Relaxed crystal structures

NiV2O6 (P-1), relaxed in HSE06:
{"group": "P-1", "cell": {"a": 4.803, "b": 7.144, "c": 8.848, "alpha": 102.27, "beta": 90.2, "gamma": 93.28}, "sites": [["Ni", "1a", 0, 0, 0], ["Ni", "2i", 0.0091, 0.0162, 0.6669], ["V", "2i", 0.1262, 0.5865, 0.7638], ["V", "2i", 0.4596, 0.7154, 0.1063], ["V", "2i", 0.461, 0.715, 0.4705], ["O", "2i", 0.1101, 0.8251, 0.801], ["O", "2i", 0.1775, 0.8477, 0.1404], ["O", "2i", 0.1765, 0.8466, 0.4818], ["O", "2i", 0.1876, 0.5196, 0.2532], ["O", "2i", 0.3049, 0.5286, 0.587], ["O", "2i", 0.3051, 0.5312, 0.9222], ["O", "2i", 0.3396, 0.1668, 0.3954], ["O", "2i", 0.3411, 0.165, 0.9862], ["O", "2i", 0.3674, 0.2195, 0.7011]]}

MnSb2O6 (P321), relaxed in HSE06:
{"group": "P321", "cell": {"a": 8.815, "c": 4.744}, "sites": [["Mn", "3e", 0.3682, 0, 0], ["Sb", "1a", 0, 0, 0], ["Sb", "2d", "1/3", "2/3", 0.4926], ["Sb", "3f", 0.6952, 0, 0.5], ["O", "6g", 0.1052, 0.2125, 0.2362], ["O", "6g", 0.1172, 0.5887, 0.2726], ["O", "6g", 0.2206, 0.7751, 0.7157]]}

FeNb2O6 (Pbcn), relaxed in HSE06:
{"group": "Pbcn", "cell": {"a": 14.268, "b": 5.756, "c": 5.033}, "sites": [["Fe", "4c", 0, 0.1675, 0.25], ["Nb", "8d", 0.1609, 0.3179, 0.7462], ["O", "8d", 0.0811, 0.1178, 0.8974], ["O", "8d", 0.0977, 0.3985, 0.4236], ["O", "8d", 0.2445, 0.3727, 0.0729]]}
